Relaxed crystal structures

PbCdI2Br2 (C2/m), relaxed in r2SCAN+rVV10:
{"group": "C2/m", "cell": {"a": 15.12, "b": 4.286, "c": 7.551, "beta": 118.9}, "sites": [["Pb", "2a", 0, 0, 0], ["Cd", "2d", 0, 0.5, 0.5], ["I", "4i", 0.1345, 0, 0.774], ["Br", "4i", 0.3795, 0, 0.6933]]}

Bi2IBr (C2/m), relaxed in r2SCAN+rVV10:
{"group": "C2/m", "cell": {"a": 13.562, "b": 4.325, "c": 10.66, "beta": 110.7}, "sites": [["Bi", "4i", 0.3246, 0, -0.0088], ["Bi", "4i", 0.4505, 0, 0.2915], ["I", "4i", 0.8263, 0, 0.3848], ["Br", "4i", 0.0611, 0, 0.2098]]}

CsSnIBr2 (P4/mbm), relaxed in r2SCAN+rVV10:
{"group": "P4/mbm", "cell": {"a": 8.008, "c": 6.246}, "sites": [["Cs", "2c", 0, 0.5, 0.5], ["Sn", "2a", 0, 0, 0], ["I", "2b", 0, 0, 0.5], ["Br", "4g", 0.1857, 0.6857, 0]]}

RbSnIBr2 (Pnma), relaxed in r2SCAN+rVV10:
{"group": "Pnma", "cell": {"a": 8.256, "b": 12.116, "c": 7.65}, "sites": [["Rb", "4c", 0.0775, 0.25, 0.9287], ["Sn", "4b", 0, 0, 0.5], ["I", "4c", 0.4881, 0.25, 0.1033], ["Br", "8d", 0.3054, 0.0482, 0.6862]]}

BiSbIBr (C2/m), relaxed in r2SCAN+rVV10:
{"group": "C2/m", "cell": {"a": 13.613, "b": 4.24, "c": 10.69, "beta": 111.83}, "sites": [["Sb", "4i", 0.3197, 0, -0.0052], ["Bi", "4i", 0.4493, 0, 0.2887], ["I", "4i", 0.8263, 0, 0.3857], ["Br", "4i", 0.058, 0, 0.2056]]}

Bi3SbI2Br2 (Cm), relaxed in r2SCAN+rVV10:
{"group": "Cm", "cell": {"a": 13.546, "b": 4.29, "c": 10.677, "beta": 111.17}, "sites": [["Sb", "2a", 0.3197, 0, -0.0052], ["Bi", "2a", 0.4474, 0, 0.286], ["I", "2a", 0.8248, 0, 0.3834], ["Br", "2a", 0.0591, 0, 0.2061], ["Bi", "2a", 0.6746, 0, 0.0076], ["Bi", "2a", 0.5478, 0, 0.7055], ["I", "2a", 0.1727, 0, 0.6127], ["Br", "2a", 0.9397, 0, 0.7907]]}
